Relaxed structures: Bi(0001) on BeAl2O4(100) (olivine structure)

The metal film is strained to fit the substrate, and the learned potential PET-MAD placed it. DFT then relaxed the substrate's upper half and the film's two nearest planes, with the rest of the film rigid.

The strained film alone (36 Bi atoms), relaxed in r2SCAN+rVV10:
36
Lattice="0 4.4155 0 -21.8559 0 0 0 0 31.9412" pbc="T T F"
Bi -18.52 2.095 15.991
Bi -11.248 2.075 15.983
Bi -3.96 2.076 15.977
Bi -14.882 4.247 15.991
Bi -7.602 4.28 15.975
Bi -0.312 4.299 15.977
Bi -16.056 2.037 17.691
Bi -8.776 2.072 17.68
Bi -1.493 2.091 17.677
Bi -19.711 4.303 17.689
Bi -12.417 4.282 17.69
Bi -5.14 4.284 17.678
Bi -20.8 2.062 20.415
Bi -13.515 2.062 20.415
Bi -6.229 2.062 20.415
Bi -17.157 4.27 20.415
Bi -9.872 4.27 20.415
Bi -2.587 4.27 20.415
Bi -18.371 2.062 22.028
Bi -11.086 2.062 22.028
Bi -3.801 2.062 22.028
Bi -14.729 4.27 22.028
Bi -7.443 4.27 22.028
Bi -0.158 4.27 22.028
Bi -15.943 2.062 24.426
Bi -8.658 2.062 24.426
Bi -1.372 2.062 24.426
Bi -19.586 4.27 24.426
Bi -12.3 4.27 24.426
Bi -5.015 4.27 24.426
Bi -20.8 2.062 26.039
Bi -13.515 2.062 26.039
Bi -6.229 2.062 26.039
Bi -17.157 4.27 26.039
Bi -9.872 4.27 26.039
Bi -2.587 4.27 26.039

The substrate's slab alone (32 Al, 16 Be and 64 O atoms), relaxed in r2SCAN+rVV10:
112
Lattice="0 4.4155 0 -21.8559 0 0 0 0 31.9412" pbc="T T F"
O -19.043 3.331 5.5
O -16.476 3.33 5.5
O -13.579 3.331 5.5
O -11.011 3.33 5.5
O -8.115 3.331 5.5
O -5.548 3.33 5.5
O -2.651 3.331 5.5
O -0.084 3.33 5.5
Al -20.491 4.145 5.519
Al -15.027 4.145 5.519
Al -9.563 4.145 5.519
Al -4.099 4.145 5.519
Be -17.759 4.084 6.069
Be -12.295 4.084 6.069
Be -6.831 4.084 6.069
Be -1.367 4.084 6.069
O -17.759 1.17 6.333
O -12.295 1.17 6.333
O -6.831 1.17 6.333
O -1.367 1.17 6.333
O -20.491 1.15 6.449
O -15.027 1.15 6.449
O -9.563 1.15 6.449
O -4.099 1.15 6.449
Al -19.056 2.179 7.04
Al -16.462 2.179 7.04
Al -13.592 2.179 7.04
Al -10.998 2.179 7.04
Al -8.128 2.179 7.04
Al -5.534 2.179 7.04
Al -2.664 2.179 7.04
Al -0.07 2.179 7.04
O -17.759 3.322 7.7
O -12.295 3.322 7.7
O -6.831 3.322 7.7
O -1.367 3.322 7.7
O -20.491 3.178 7.851
O -15.027 3.178 7.851
O -9.563 3.178 7.851
O -4.099 3.178 7.851
Be -20.491 0.302 8.078
Be -15.027 0.302 8.078
Be -9.563 0.302 8.078
Be -4.099 0.302 8.078
O -21.761 1.089 8.639
O -19.221 1.089 8.639
O -16.297 1.089 8.639
O -13.757 1.089 8.639
O -10.833 1.089 8.639
O -8.293 1.089 8.639
O -5.369 1.089 8.639
O -2.829 1.089 8.639
Al -17.758 0.024 9.202
Al -12.294 0.024 9.202
Al -6.83 0.024 9.202
Al -1.366 0.024 9.202
Al -20.491 2.226 9.655
Al -15.027 2.226 9.655
Al -9.563 2.226 9.655
Al -4.099 2.226 9.655
O -19.029 3.295 10.2
O -16.489 3.295 10.2
O -13.565 3.295 10.2
O -11.025 3.295 10.2
O -8.101 3.295 10.2
O -5.561 3.295 10.2
O -2.637 3.295 10.2
O -0.097 3.295 10.2
Be -17.759 2.507 10.757
Be -12.295 2.507 10.757
Be -6.831 2.507 10.757
Be -1.367 2.507 10.757
O -17.759 0.968 10.988
O -12.295 0.968 10.988
O -6.831 0.968 10.988
O -1.367 0.968 10.988
O -20.491 1.109 11.142
O -15.027 1.109 11.142
O -9.563 1.109 11.142
O -4.099 1.109 11.142
Al -21.789 4.383 11.8
Al -19.192 4.383 11.8
Al -16.325 4.383 11.8
Al -13.728 4.383 11.8
Al -10.861 4.383 11.8
Al -8.264 4.383 11.8
Al -5.397 4.383 11.8
Al -2.801 4.383 11.8
O -17.759 3.355 12.392
O -12.295 3.355 12.392
O -6.831 3.355 12.392
O -1.367 3.355 12.392
O -20.491 3.373 12.506
O -15.027 3.373 12.506
O -9.563 3.373 12.506
O -4.099 3.373 12.506
Be -20.491 1.873 12.776
Be -15.027 1.873 12.776
Be -9.563 1.873 12.776
Be -4.099 1.873 12.776
O -21.775 1.119 13.341
O -19.207 1.119 13.341
O -16.311 1.119 13.341
O -13.743 1.119 13.341
O -10.847 1.119 13.341
O -8.279 1.119 13.341
O -5.383 1.119 13.341
O -2.815 1.119 13.341
Al -17.759 1.933 13.319
Al -12.295 1.933 13.319
Al -6.831 1.933 13.319
Al -1.367 1.933 13.319

The strained film alone (36 Bi atoms), relaxed in r2SCAN+rVV10:
36
Lattice="0 4.4155 0 -21.8559 0 0 0 0 31.9412" pbc="T T F"
Bi -15.064 0.131 14.992
Bi -7.779 0.131 14.992
Bi -0.494 0.131 14.992
Bi -18.707 2.339 14.992
Bi -11.422 2.339 14.992
Bi -4.136 2.339 14.992
Bi -19.884 0.132 16.698
Bi -12.599 0.132 16.698
Bi -5.313 0.132 16.698
Bi -16.241 2.34 16.698
Bi -8.956 2.34 16.698
Bi -1.671 2.34 16.698
Bi -17.287 0.125 19.461
Bi -10.002 0.125 19.461
Bi -2.716 0.125 19.461
Bi -20.93 2.333 19.461
Bi -13.644 2.333 19.461
Bi -6.359 2.333 19.461
Bi -14.858 0.125 21.074
Bi -7.573 0.125 21.074
Bi -0.288 0.125 21.074
Bi -18.501 2.333 21.074
Bi -11.216 2.333 21.074
Bi -3.931 2.333 21.074
Bi -19.715 0.125 23.472
Bi -12.43 0.125 23.472
Bi -5.145 0.125 23.472
Bi -16.073 2.333 23.472
Bi -8.787 2.333 23.472
Bi -1.502 2.333 23.472
Bi -17.287 0.125 25.085
Bi -10.002 0.125 25.085
Bi -2.716 0.125 25.085
Bi -20.93 2.333 25.085
Bi -13.644 2.333 25.085
Bi -6.359 2.333 25.085
